Relaxed structures from a DFT study of an adlayer of atomic Al on Ir(111)

They can include metastable forms and reference structures, such as a clean host or a free molecule. Learned potentials proposed many of the starting structures, and made any amorphous part.

A slab (Al10Ir96), relaxed in rev-vdW-DF2 with the first 64 atoms held:
106
Lattice="10.9144 0 0 -5.4572 9.4522 0 0 0 27.5" pbc="T T F"
Ir 1.364 0.788 6
Ir 4.093 0.788 6
Ir 6.822 0.788 6
Ir 9.55 0.788 6
Ir 0 3.151 6
Ir 2.729 3.151 6
Ir 5.457 3.151 6
Ir 8.186 3.151 6
Ir -1.364 5.514 6
Ir 1.364 5.514 6
Ir 4.093 5.514 6
Ir 6.822 5.514 6
Ir -2.729 7.877 6
Ir 0 7.877 6
Ir 2.729 7.877 6
Ir 5.457 7.877 6
Ir 0 0 8.228
Ir 2.729 0 8.228
Ir 5.457 0 8.228
Ir 8.186 0 8.228
Ir -1.364 2.363 8.228
Ir 1.364 2.363 8.228
Ir 4.093 2.363 8.228
Ir 6.822 2.363 8.228
Ir -2.729 4.726 8.228
Ir 0 4.726 8.228
Ir 2.729 4.726 8.228
Ir 5.457 4.726 8.228
Ir -4.093 7.089 8.228
Ir -1.364 7.089 8.228
Ir 1.364 7.089 8.228
Ir 4.093 7.089 8.228
Ir 0 1.575 10.456
Ir 2.729 1.575 10.456
Ir 5.457 1.575 10.456
Ir 8.186 1.575 10.456
Ir -1.364 3.938 10.456
Ir 1.364 3.938 10.456
Ir 4.093 3.938 10.456
Ir 6.822 3.938 10.456
Ir -2.729 6.301 10.456
Ir 0 6.301 10.456
Ir 2.729 6.301 10.456
Ir 5.457 6.301 10.456
Ir -4.093 8.665 10.456
Ir -1.364 8.665 10.456
Ir 1.364 8.665 10.456
Ir 4.093 8.665 10.456
Ir 1.364 0.788 12.684
Ir 4.093 0.788 12.684
Ir 6.822 0.788 12.684
Ir 9.55 0.788 12.684
Ir 0 3.151 12.684
Ir 2.729 3.151 12.684
Ir 5.457 3.151 12.684
Ir 8.186 3.151 12.684
Ir -1.364 5.514 12.684
Ir 1.364 5.514 12.684
Ir 4.093 5.514 12.684
Ir 6.822 5.514 12.684
Ir -2.729 7.877 12.684
Ir 0 7.877 12.684
Ir 2.729 7.877 12.684
Ir 5.457 7.877 12.684
Ir -1.36 2.361 14.932
Ir 1.368 2.367 14.906
Ir 4.102 2.362 14.903
Ir 6.819 2.367 14.882
Ir -2.727 4.724 14.889
Ir 0.006 4.723 14.888
Ir 2.732 4.728 14.891
Ir 5.461 4.734 14.884
Ir -4.086 7.083 14.921
Ir -1.362 7.086 14.909
Ir 1.369 7.089 14.915
Ir 4.096 7.08 14.898
Ir -5.451 9.443 14.877
Ir -2.731 9.437 14.889
Ir 0.003 9.448 14.878
Ir 2.738 9.438 14.885
Ir 5.481 1.545 17.073
Ir 0.007 1.552 17.148
Ir 2.753 1.579 17.124
Ir 4.094 3.921 17.126
Ir 6.839 3.913 17.117
Ir -4.095 8.676 17.141
Ir -1.323 8.684 17.149
Ir 1.358 8.704 17.132
Ir 4.101 8.679 17.099
Ir 8.157 1.553 17.17
Ir -1.354 3.943 17.169
Ir 1.381 3.93 17.168
Ir -2.712 6.278 17.151
Ir 0.012 6.271 17.157
Ir 2.736 6.288 17.157
Ir 5.46 6.286 17.231
Al 2.757 0.117 19.114
Al 9.509 0.692 19.144
Al 1.356 7.136 19.133
Al 0.021 3.134 19.169
Al 2.836 3.093 19.175
Al 8.098 3.171 19.162
Al 5.467 4.455 19.167
Al -4.04 7.113 19.178
Al -1.323 7.082 19.152
Al 4.038 7.238 19.18

A slab (Al14Ir96), relaxed in rev-vdW-DF2 with the first 64 atoms held:
110
Lattice="10.9144 0 0 -5.4572 9.4522 0 0 0 27.5" pbc="T T F"
Ir 1.364 0.788 6
Ir 4.093 0.788 6
Ir 6.822 0.788 6
Ir 9.55 0.788 6
Ir 0 3.151 6
Ir 2.729 3.151 6
Ir 5.457 3.151 6
Ir 8.186 3.151 6
Ir -1.364 5.514 6
Ir 1.364 5.514 6
Ir 4.093 5.514 6
Ir 6.822 5.514 6
Ir -2.729 7.877 6
Ir 0 7.877 6
Ir 2.729 7.877 6
Ir 5.457 7.877 6
Ir 0 0 8.228
Ir 2.729 0 8.228
Ir 5.457 0 8.228
Ir 8.186 0 8.228
Ir -1.364 2.363 8.228
Ir 1.364 2.363 8.228
Ir 4.093 2.363 8.228
Ir 6.822 2.363 8.228
Ir -2.729 4.726 8.228
Ir 0 4.726 8.228
Ir 2.729 4.726 8.228
Ir 5.457 4.726 8.228
Ir -4.093 7.089 8.228
Ir -1.364 7.089 8.228
Ir 1.364 7.089 8.228
Ir 4.093 7.089 8.228
Ir 0 1.575 10.456
Ir 2.729 1.575 10.456
Ir 5.457 1.575 10.456
Ir 8.186 1.575 10.456
Ir -1.364 3.938 10.456
Ir 1.364 3.938 10.456
Ir 4.093 3.938 10.456
Ir 6.822 3.938 10.456
Ir -2.729 6.301 10.456
Ir 0 6.301 10.456
Ir 2.729 6.301 10.456
Ir 5.457 6.301 10.456
Ir -4.093 8.665 10.456
Ir -1.364 8.665 10.456
Ir 1.364 8.665 10.456
Ir 4.093 8.665 10.456
Ir 1.364 0.788 12.684
Ir 4.093 0.788 12.684
Ir 6.822 0.788 12.684
Ir 9.55 0.788 12.684
Ir 0 3.151 12.684
Ir 2.729 3.151 12.684
Ir 5.457 3.151 12.684
Ir 8.186 3.151 12.684
Ir -1.364 5.514 12.684
Ir 1.364 5.514 12.684
Ir 4.093 5.514 12.684
Ir 6.822 5.514 12.684
Ir -2.729 7.877 12.684
Ir 0 7.877 12.684
Ir 2.729 7.877 12.684
Ir 5.457 7.877 12.684
Ir 2.731 0.006 14.888
Ir 5.452 0 14.891
Ir -1.367 2.367 14.897
Ir 1.36 2.36 14.902
Ir 4.094 2.363 14.904
Ir 6.825 2.365 14.891
Ir 0.004 4.725 14.887
Ir 2.728 4.729 14.905
Ir 5.452 4.725 14.898
Ir 8.181 4.729 14.892
Ir -1.367 7.089 14.866
Ir 1.359 7.088 14.893
Ir 4.093 7.093 14.895
Ir 6.82 7.086 14.891
Ir -5.457 9.451 14.899
Ir 2.725 9.451 14.876
Ir 8.196 1.546 17.121
Ir -2.697 6.31 17.122
Ir -0.017 6.312 17.115
Ir -1.354 8.633 17.116
Ir 1.381 8.664 17.148
Ir 4.078 8.673 17.123
Ir -0.006 1.562 17.211
Ir 2.74 1.566 17.173
Ir 5.481 1.553 17.203
Ir -1.357 3.948 17.179
Ir 1.373 3.935 17.171
Ir 4.1 3.933 17.176
Ir 6.832 3.933 17.169
Ir 2.729 6.317 17.203
Ir 5.469 6.299 17.17
Ir -4.071 8.651 17.179
Al 6.883 2.309 19.217
Al 9.502 2.341 19.227
Al 5.472 4.724 19.249
Al -2.701 4.802 19.207
Al -0.003 4.802 19.211
Al -4.011 7.06 19.209
Al 1.282 7.111 19.21
Al 4.088 7.151 19.219
Al -0.019 9.345 19.209
Al -2.659 9.391 19.214
Al 5.427 9.401 19.227
Al 4.125 2.343 19.262
Al 1.371 2.353 19.261
Al 2.74 4.746 19.263

A slab (Al14Ir96), relaxed in rev-vdW-DF2 with the first 64 atoms held:
110
Lattice="10.9144 0 0 -5.4572 9.4522 0 0 0 27.5" pbc="T T F"
Ir 1.364 0.788 6
Ir 4.093 0.788 6
Ir 6.822 0.788 6
Ir 9.55 0.788 6
Ir 0 3.151 6
Ir 2.729 3.151 6
Ir 5.457 3.151 6
Ir 8.186 3.151 6
Ir -1.364 5.514 6
Ir 1.364 5.514 6
Ir 4.093 5.514 6
Ir 6.822 5.514 6
Ir -2.729 7.877 6
Ir 0 7.877 6
Ir 2.729 7.877 6
Ir 5.457 7.877 6
Ir 0 0 8.228
Ir 2.729 0 8.228
Ir 5.457 0 8.228
Ir 8.186 0 8.228
Ir -1.364 2.363 8.228
Ir 1.364 2.363 8.228
Ir 4.093 2.363 8.228
Ir 6.822 2.363 8.228
Ir -2.729 4.726 8.228
Ir 0 4.726 8.228
Ir 2.729 4.726 8.228
Ir 5.457 4.726 8.228
Ir -4.093 7.089 8.228
Ir -1.364 7.089 8.228
Ir 1.364 7.089 8.228
Ir 4.093 7.089 8.228
Ir 0 1.575 10.456
Ir 2.729 1.575 10.456
Ir 5.457 1.575 10.456
Ir 8.186 1.575 10.456
Ir -1.364 3.938 10.456
Ir 1.364 3.938 10.456
Ir 4.093 3.938 10.456
Ir 6.822 3.938 10.456
Ir -2.729 6.301 10.456
Ir 0 6.301 10.456
Ir 2.729 6.301 10.456
Ir 5.457 6.301 10.456
Ir -4.093 8.665 10.456
Ir -1.364 8.665 10.456
Ir 1.364 8.665 10.456
Ir 4.093 8.665 10.456
Ir 1.364 0.788 12.684
Ir 4.093 0.788 12.684
Ir 6.822 0.788 12.684
Ir 9.55 0.788 12.684
Ir 0 3.151 12.684
Ir 2.729 3.151 12.684
Ir 5.457 3.151 12.684
Ir 8.186 3.151 12.684
Ir -1.364 5.514 12.684
Ir 1.364 5.514 12.684
Ir 4.093 5.514 12.684
Ir 6.822 5.514 12.684
Ir -2.729 7.877 12.684
Ir 0 7.877 12.684
Ir 2.729 7.877 12.684
Ir 5.457 7.877 12.684
Ir 0.002 0.002 14.909
Ir 2.722 0.004 14.88
Ir 5.457 0.006 14.865
Ir 8.193 0.005 14.883
Ir -1.361 2.361 14.907
Ir 1.363 2.36 14.909
Ir 4.092 2.364 14.899
Ir 6.823 2.365 14.897
Ir -0.001 4.717 14.883
Ir 2.727 4.722 14.903
Ir 5.456 4.726 14.906
Ir 8.185 4.724 14.897
Ir -4.094 7.089 14.899
Ir -1.37 7.086 14.865
Ir 1.372 7.085 14.867
Ir 4.095 7.093 14.902
Ir 5.468 1.554 17.121
Ir -2.705 6.303 17.121
Ir 0.008 6.329 17.095
Ir 2.723 6.304 17.123
Ir -1.325 8.642 17.095
Ir 1.344 8.644 17.095
Ir 0.012 1.569 17.203
Ir 2.759 1.551 17.198
Ir 8.179 1.554 17.194
Ir 4.099 3.93 17.185
Ir 6.835 3.931 17.189
Ir -1.349 3.955 17.195
Ir 1.368 3.956 17.205
Ir 5.467 6.3 17.184
Ir -4.057 8.651 17.198
Ir 4.079 8.653 17.206
Al 4.152 2.311 19.234
Al 6.787 2.305 19.235
Al 1.414 2.37 19.249
Al 9.532 2.373 19.245
Al 5.469 4.719 19.247
Al -2.695 4.786 19.235
Al 2.727 4.781 19.239
Al 0.017 5.01 19.214
Al -4.02 7.063 19.235
Al 4.045 7.061 19.238
Al 0.002 7.877 19.164
Al -2.472 9.303 19.213
Al 2.492 9.295 19.214
Al 5.475 9.405 19.25

A slab (Al14Ir96), relaxed in rev-vdW-DF2 with the first 64 atoms held:
110
Lattice="10.9144 0 0 -5.4572 9.4522 0 0 0 27.5" pbc="T T F"
Ir 1.364 0.788 6
Ir 4.093 0.788 6
Ir 6.822 0.788 6
Ir 9.55 0.788 6
Ir 0 3.151 6
Ir 2.729 3.151 6
Ir 5.457 3.151 6
Ir 8.186 3.151 6
Ir -1.364 5.514 6
Ir 1.364 5.514 6
Ir 4.093 5.514 6
Ir 6.822 5.514 6
Ir -2.729 7.877 6
Ir 0 7.877 6
Ir 2.729 7.877 6
Ir 5.457 7.877 6
Ir 0 0 8.228
Ir 2.729 0 8.228
Ir 5.457 0 8.228
Ir 8.186 0 8.228
Ir -1.364 2.363 8.228
Ir 1.364 2.363 8.228
Ir 4.093 2.363 8.228
Ir 6.822 2.363 8.228
Ir -2.729 4.726 8.228
Ir 0 4.726 8.228
Ir 2.729 4.726 8.228
Ir 5.457 4.726 8.228
Ir -4.093 7.089 8.228
Ir -1.364 7.089 8.228
Ir 1.364 7.089 8.228
Ir 4.093 7.089 8.228
Ir 0 1.575 10.456
Ir 2.729 1.575 10.456
Ir 5.457 1.575 10.456
Ir 8.186 1.575 10.456
Ir -1.364 3.938 10.456
Ir 1.364 3.938 10.456
Ir 4.093 3.938 10.456
Ir 6.822 3.938 10.456
Ir -2.729 6.301 10.456
Ir 0 6.301 10.456
Ir 2.729 6.301 10.456
Ir 5.457 6.301 10.456
Ir -4.093 8.665 10.456
Ir -1.364 8.665 10.456
Ir 1.364 8.665 10.456
Ir 4.093 8.665 10.456
Ir 1.364 0.788 12.684
Ir 4.093 0.788 12.684
Ir 6.822 0.788 12.684
Ir 9.55 0.788 12.684
Ir 0 3.151 12.684
Ir 2.729 3.151 12.684
Ir 5.457 3.151 12.684
Ir 8.186 3.151 12.684
Ir -1.364 5.514 12.684
Ir 1.364 5.514 12.684
Ir 4.093 5.514 12.684
Ir 6.822 5.514 12.684
Ir -2.729 7.877 12.684
Ir 0 7.877 12.684
Ir 2.729 7.877 12.684
Ir 5.457 7.877 12.684
Ir -0.002 0.002 14.897
Ir 8.186 -0.001 14.892
Ir -1.362 2.365 14.902
Ir 1.364 2.362 14.898
Ir 4.09 2.36 14.889
Ir 6.821 2.36 14.894
Ir -2.729 4.726 14.9
Ir -0.001 4.727 14.901
Ir 2.724 4.724 14.884
Ir 5.463 4.725 14.864
Ir -1.365 7.092 14.897
Ir 1.362 7.087 14.887
Ir 4.096 7.094 14.861
Ir 6.816 7.087 14.894
Ir -2.726 9.448 14.894
Ir 0 9.451 14.909
Ir 4.129 3.958 17.113
Ir 6.809 3.95 17.121
Ir 2.773 6.304 17.113
Ir 5.433 6.281 17.101
Ir 4.107 8.632 17.121
Ir 0.013 1.566 17.181
Ir 2.738 1.575 17.165
Ir 5.466 1.589 17.199
Ir 8.199 1.571 17.166
Ir -1.357 3.939 17.181
Ir 1.39 3.941 17.183
Ir -2.74 6.293 17.184
Ir 0.016 6.295 17.167
Ir -4.096 8.645 17.176
Ir 1.393 8.649 17.196
Ir -1.354 8.658 17.192
Al -1.335 2.365 19.248
Al 6.846 2.42 19.217
Al 4.116 2.48 19.211
Al 8.111 4.717 19.232
Al 2.987 4.866 19.179
Al 6.56 6.919 19.205
Al -1.373 7.047 19.243
Al 1.481 7.031 19.211
Al -2.756 9.437 19.237
Al 2.801 9.423 19.215
Al 5.423 9.358 19.229
Al 5.492 0.002 19.263
Al 1.388 2.383 19.25
Al 0.041 4.714 19.251

A slab (Al14Ir96), relaxed in rev-vdW-DF2 with the first 64 atoms held:
110
Lattice="10.9144 0 0 -5.4572 9.4522 0 0 0 27.5" pbc="T T F"
Ir 1.364 0.788 6
Ir 4.093 0.788 6
Ir 6.822 0.788 6
Ir 9.55 0.788 6
Ir 0 3.151 6
Ir 2.729 3.151 6
Ir 5.457 3.151 6
Ir 8.186 3.151 6
Ir -1.364 5.514 6
Ir 1.364 5.514 6
Ir 4.093 5.514 6
Ir 6.822 5.514 6
Ir -2.729 7.877 6
Ir 0 7.877 6
Ir 2.729 7.877 6
Ir 5.457 7.877 6
Ir 0 0 8.228
Ir 2.729 0 8.228
Ir 5.457 0 8.228
Ir 8.186 0 8.228
Ir -1.364 2.363 8.228
Ir 1.364 2.363 8.228
Ir 4.093 2.363 8.228
Ir 6.822 2.363 8.228
Ir -2.729 4.726 8.228
Ir 0 4.726 8.228
Ir 2.729 4.726 8.228
Ir 5.457 4.726 8.228
Ir -4.093 7.089 8.228
Ir -1.364 7.089 8.228
Ir 1.364 7.089 8.228
Ir 4.093 7.089 8.228
Ir 0 1.575 10.456
Ir 2.729 1.575 10.456
Ir 5.457 1.575 10.456
Ir 8.186 1.575 10.456
Ir -1.364 3.938 10.456
Ir 1.364 3.938 10.456
Ir 4.093 3.938 10.456
Ir 6.822 3.938 10.456
Ir -2.729 6.301 10.456
Ir 0 6.301 10.456
Ir 2.729 6.301 10.456
Ir 5.457 6.301 10.456
Ir -4.093 8.665 10.456
Ir -1.364 8.665 10.456
Ir 1.364 8.665 10.456
Ir 4.093 8.665 10.456
Ir 1.364 0.788 12.684
Ir 4.093 0.788 12.684
Ir 6.822 0.788 12.684
Ir 9.55 0.788 12.684
Ir 0 3.151 12.684
Ir 2.729 3.151 12.684
Ir 5.457 3.151 12.684
Ir 8.186 3.151 12.684
Ir -1.364 5.514 12.684
Ir 1.364 5.514 12.684
Ir 4.093 5.514 12.684
Ir 6.822 5.514 12.684
Ir -2.729 7.877 12.684
Ir 0 7.877 12.684
Ir 2.729 7.877 12.684
Ir 5.457 7.877 12.684
Ir 4.091 2.364 14.841
Ir 5.459 0.001 14.879
Ir 10.912 0.002 14.907
Ir 1.36 2.361 14.887
Ir 6.821 2.361 14.879
Ir 9.55 2.359 14.907
Ir 0.007 4.722 14.9
Ir 2.729 4.731 14.887
Ir 5.457 4.728 14.879
Ir 8.183 4.725 14.9
Ir -1.365 7.092 14.901
Ir 1.367 7.092 14.907
Ir 4.09 7.091 14.907
Ir 6.817 7.092 14.904
Ir -2.73 9.451 14.879
Ir 2.731 9.451 14.899
Ir 2.76 1.579 17.093
Ir 5.451 1.579 17.097
Ir 1.381 3.929 17.121
Ir 4.106 3.909 17.093
Ir 6.825 3.928 17.116
Ir -1.354 8.667 17.116
Ir 8.173 1.573 17.187
Ir -1.352 3.931 17.179
Ir -2.719 6.296 17.206
Ir 0.012 6.294 17.179
Ir 5.463 6.271 17.185
Ir -4.063 8.675 17.185
Ir 1.36 8.677 17.187
Ir 4.106 8.657 17.199
Ir 0.039 1.57 17.252
Ir 2.753 6.271 17.252
Al 4.111 2.352 19.136
Al 1.637 0.95 19.234
Al 6.582 0.926 19.228
Al 8.127 3.176 19.237
Al 4.089 5.197 19.234
Al 6.796 5.444 19.248
Al -2.681 7.934 19.248
Al -0.051 7.916 19.237
Al 5.487 7.859 19.239
Al 9.523 0.829 19.27
Al 0.049 3.181 19.261
Al -1.367 5.516 19.279
Al 1.363 5.456 19.261
Al 2.679 7.88 19.27

A slab (Al16Ir96), relaxed in rev-vdW-DF2 with the first 64 atoms held:
112
Lattice="10.9144 0 0 -5.4572 9.4522 0 0 0 27.5" pbc="T T F"
Ir 1.364 0.788 6
Ir 4.093 0.788 6
Ir 6.822 0.788 6
Ir 9.55 0.788 6
Ir 0 3.151 6
Ir 2.729 3.151 6
Ir 5.457 3.151 6
Ir 8.186 3.151 6
Ir -1.364 5.514 6
Ir 1.364 5.514 6
Ir 4.093 5.514 6
Ir 6.822 5.514 6
Ir -2.729 7.877 6
Ir 0 7.877 6
Ir 2.729 7.877 6
Ir 5.457 7.877 6
Ir 0 0 8.228
Ir 2.729 0 8.228
Ir 5.457 0 8.228
Ir 8.186 0 8.228
Ir -1.364 2.363 8.228
Ir 1.364 2.363 8.228
Ir 4.093 2.363 8.228
Ir 6.822 2.363 8.228
Ir -2.729 4.726 8.228
Ir 0 4.726 8.228
Ir 2.729 4.726 8.228
Ir 5.457 4.726 8.228
Ir -4.093 7.089 8.228
Ir -1.364 7.089 8.228
Ir 1.364 7.089 8.228
Ir 4.093 7.089 8.228
Ir 0 1.575 10.456
Ir 2.729 1.575 10.456
Ir 5.457 1.575 10.456
Ir 8.186 1.575 10.456
Ir -1.364 3.938 10.456
Ir 1.364 3.938 10.456
Ir 4.093 3.938 10.456
Ir 6.822 3.938 10.456
Ir -2.729 6.301 10.456
Ir 0 6.301 10.456
Ir 2.729 6.301 10.456
Ir 5.457 6.301 10.456
Ir -4.093 8.665 10.456
Ir -1.364 8.665 10.456
Ir 1.364 8.665 10.456
Ir 4.093 8.665 10.456
Ir 1.364 0.788 12.684
Ir 4.093 0.788 12.684
Ir 6.822 0.788 12.684
Ir 9.55 0.788 12.684
Ir 0 3.151 12.684
Ir 2.729 3.151 12.684
Ir 5.457 3.151 12.684
Ir 8.186 3.151 12.684
Ir -1.364 5.514 12.684
Ir 1.364 5.514 12.684
Ir 4.093 5.514 12.684
Ir 6.822 5.514 12.684
Ir -2.729 7.877 12.684
Ir 0 7.877 12.684
Ir 2.729 7.877 12.684
Ir 5.457 7.877 12.684
Ir -0.002 0.001 14.894
Ir 2.727 0.001 14.894
Ir 5.456 0.001 14.894
Ir 8.184 0.001 14.894
Ir -1.366 2.364 14.894
Ir 1.363 2.364 14.894
Ir 4.091 2.364 14.894
Ir 6.82 2.364 14.894
Ir -2.73 4.727 14.894
Ir -0.002 4.727 14.894
Ir 2.727 4.727 14.894
Ir 5.456 4.727 14.894
Ir -4.095 7.09 14.894
Ir -1.366 7.09 14.894
Ir 1.363 7.09 14.894
Ir 4.091 7.09 14.894
Ir 0.01 1.57 17.17
Ir 2.739 1.57 17.17
Ir 5.467 1.57 17.17
Ir 8.196 1.57 17.17
Ir -1.354 3.933 17.17
Ir 1.374 3.933 17.17
Ir 4.103 3.933 17.17
Ir 6.831 3.933 17.17
Ir -2.719 6.296 17.17
Ir 0.01 6.296 17.17
Ir 2.739 6.296 17.17
Ir 5.467 6.296 17.171
Ir -4.083 8.659 17.17
Ir -1.355 8.659 17.17
Ir 1.374 8.659 17.17
Ir 4.103 8.659 17.17
Al -1.349 2.355 19.271
Al 1.38 2.355 19.271
Al 4.108 2.355 19.272
Al 6.837 2.355 19.271
Al -2.714 4.718 19.271
Al 0.016 4.718 19.271
Al 2.744 4.718 19.271
Al 5.472 4.718 19.271
Al -4.077 7.081 19.271
Al -1.349 7.081 19.271
Al 1.38 7.081 19.271
Al 4.108 7.081 19.271
Al -5.442 9.444 19.271
Al -2.713 9.444 19.271
Al 0.015 9.444 19.271
Al 2.744 9.444 19.271

A slab (Al16Ir96), relaxed in rev-vdW-DF2 with the first 64 atoms held:
112
Lattice="10.9144 0 0 -5.4572 9.4522 0 0 0 27.5" pbc="T T F"
Ir 1.364 0.788 6
Ir 4.093 0.788 6
Ir 6.822 0.788 6
Ir 9.55 0.788 6
Ir 0 3.151 6
Ir 2.729 3.151 6
Ir 5.457 3.151 6
Ir 8.186 3.151 6
Ir -1.364 5.514 6
Ir 1.364 5.514 6
Ir 4.093 5.514 6
Ir 6.822 5.514 6
Ir -2.729 7.877 6
Ir 0 7.877 6
Ir 2.729 7.877 6
Ir 5.457 7.877 6
Ir 0 0 8.228
Ir 2.729 0 8.228
Ir 5.457 0 8.228
Ir 8.186 0 8.228
Ir -1.364 2.363 8.228
Ir 1.364 2.363 8.228
Ir 4.093 2.363 8.228
Ir 6.822 2.363 8.228
Ir -2.729 4.726 8.228
Ir 0 4.726 8.228
Ir 2.729 4.726 8.228
Ir 5.457 4.726 8.228
Ir -4.093 7.089 8.228
Ir -1.364 7.089 8.228
Ir 1.364 7.089 8.228
Ir 4.093 7.089 8.228
Ir 0 1.575 10.456
Ir 2.729 1.575 10.456
Ir 5.457 1.575 10.456
Ir 8.186 1.575 10.456
Ir -1.364 3.938 10.456
Ir 1.364 3.938 10.456
Ir 4.093 3.938 10.456
Ir 6.822 3.938 10.456
Ir -2.729 6.301 10.456
Ir 0 6.301 10.456
Ir 2.729 6.301 10.456
Ir 5.457 6.301 10.456
Ir -4.093 8.665 10.456
Ir -1.364 8.665 10.456
Ir 1.364 8.665 10.456
Ir 4.093 8.665 10.456
Ir 1.364 0.788 12.684
Ir 4.093 0.788 12.684
Ir 6.822 0.788 12.684
Ir 9.55 0.788 12.684
Ir 0 3.151 12.684
Ir 2.729 3.151 12.684
Ir 5.457 3.151 12.684
Ir 8.186 3.151 12.684
Ir -1.364 5.514 12.684
Ir 1.364 5.514 12.684
Ir 4.093 5.514 12.684
Ir 6.822 5.514 12.684
Ir -2.729 7.877 12.684
Ir 0 7.877 12.684
Ir 2.729 7.877 12.684
Ir 5.457 7.877 12.684
Ir 0.001 0 14.892
Ir 2.729 0 14.893
Ir 5.458 0 14.893
Ir 8.186 0 14.893
Ir -1.364 2.363 14.893
Ir 1.365 2.363 14.893
Ir 4.093 2.363 14.893
Ir 6.822 2.363 14.893
Ir -2.729 4.726 14.893
Ir 0 4.726 14.893
Ir 2.729 4.726 14.893
Ir 5.457 4.726 14.893
Ir -4.093 7.089 14.893
Ir -1.364 7.089 14.893
Ir 1.365 7.089 14.893
Ir 4.093 7.089 14.893
Ir 0.014 1.567 17.167
Ir 2.743 1.567 17.167
Ir 5.471 1.567 17.167
Ir 8.2 1.567 17.167
Ir -1.35 3.93 17.168
Ir 1.378 3.93 17.167
Ir 4.107 3.93 17.167
Ir 6.835 3.93 17.168
Ir -2.715 6.293 17.167
Ir 0.014 6.293 17.167
Ir 2.743 6.293 17.167
Ir 5.471 6.293 17.167
Ir -4.079 8.656 17.167
Ir -1.35 8.656 17.167
Ir 1.378 8.656 17.167
Ir 4.107 8.656 17.167
Al 1.361 0.79 19.29
Al 4.089 0.79 19.29
Al 6.817 0.789 19.29
Al 9.545 0.79 19.29
Al -0.004 3.152 19.29
Al 2.724 3.153 19.29
Al 5.452 3.153 19.29
Al 8.182 3.154 19.291
Al -1.369 5.516 19.29
Al 1.36 5.516 19.29
Al 4.088 5.517 19.29
Al 6.817 5.516 19.29
Al -2.733 7.88 19.29
Al -0.005 7.879 19.29
Al 2.725 7.879 19.289
Al 5.453 7.879 19.291

A slab (Ir96), relaxed in rev-vdW-DF2 with the first 64 atoms held:
96
Lattice="10.9144 0 0 -5.4572 9.4522 0 0 0 27.5" pbc="T T F"
Ir 1.364 0.788 6
Ir 4.093 0.788 6
Ir 6.822 0.788 6
Ir 9.55 0.788 6
Ir 0 3.151 6
Ir 2.729 3.151 6
Ir 5.457 3.151 6
Ir 8.186 3.151 6
Ir -1.364 5.514 6
Ir 1.364 5.514 6
Ir 4.093 5.514 6
Ir 6.822 5.514 6
Ir -2.729 7.877 6
Ir 0 7.877 6
Ir 2.729 7.877 6
Ir 5.457 7.877 6
Ir 0 0 8.228
Ir 2.729 0 8.228
Ir 5.457 0 8.228
Ir 8.186 0 8.228
Ir -1.364 2.363 8.228
Ir 1.364 2.363 8.228
Ir 4.093 2.363 8.228
Ir 6.822 2.363 8.228
Ir -2.729 4.726 8.228
Ir 0 4.726 8.228
Ir 2.729 4.726 8.228
Ir 5.457 4.726 8.228
Ir -4.093 7.089 8.228
Ir -1.364 7.089 8.228
Ir 1.364 7.089 8.228
Ir 4.093 7.089 8.228
Ir 0 1.575 10.456
Ir 2.729 1.575 10.456
Ir 5.457 1.575 10.456
Ir 8.186 1.575 10.456
Ir -1.364 3.938 10.456
Ir 1.364 3.938 10.456
Ir 4.093 3.938 10.456
Ir 6.822 3.938 10.456
Ir -2.729 6.301 10.456
Ir 0 6.301 10.456
Ir 2.729 6.301 10.456
Ir 5.457 6.301 10.456
Ir -4.093 8.665 10.456
Ir -1.364 8.665 10.456
Ir 1.364 8.665 10.456
Ir 4.093 8.665 10.456
Ir 1.364 0.788 12.684
Ir 4.093 0.788 12.684
Ir 6.822 0.788 12.684
Ir 9.55 0.788 12.684
Ir 0 3.151 12.684
Ir 2.729 3.151 12.684
Ir 5.457 3.151 12.684
Ir 8.186 3.151 12.684
Ir -1.364 5.514 12.684
Ir 1.364 5.514 12.684
Ir 4.093 5.514 12.684
Ir 6.822 5.514 12.684
Ir -2.729 7.877 12.684
Ir 0 7.877 12.684
Ir 2.729 7.877 12.684
Ir 5.457 7.877 12.684
Ir -1.36 2.361 14.903
Ir 1.368 2.361 14.903
Ir 4.097 2.361 14.903
Ir 6.825 2.361 14.903
Ir -2.725 4.724 14.903
Ir 0.004 4.724 14.903
Ir 2.733 4.724 14.903
Ir 5.461 4.724 14.903
Ir -4.089 7.087 14.903
Ir -1.36 7.087 14.903
Ir 1.368 7.087 14.903
Ir 4.097 7.087 14.903
Ir -5.453 9.45 14.903
Ir -2.725 9.45 14.903
Ir 0.004 9.45 14.903
Ir 2.733 9.45 14.903
Ir 0.013 1.568 17.085
Ir 2.741 1.568 17.085
Ir 5.47 1.568 17.085
Ir 8.198 1.568 17.085
Ir -1.352 3.931 17.085
Ir 1.377 3.931 17.085
Ir 4.106 3.931 17.085
Ir 6.834 3.931 17.084
Ir -2.716 6.294 17.085
Ir 0.013 6.294 17.085
Ir 2.741 6.294 17.085
Ir 5.47 6.294 17.085
Ir -4.08 8.657 17.085
Ir -1.352 8.657 17.085
Ir 1.377 8.657 17.085
Ir 4.106 8.657 17.085
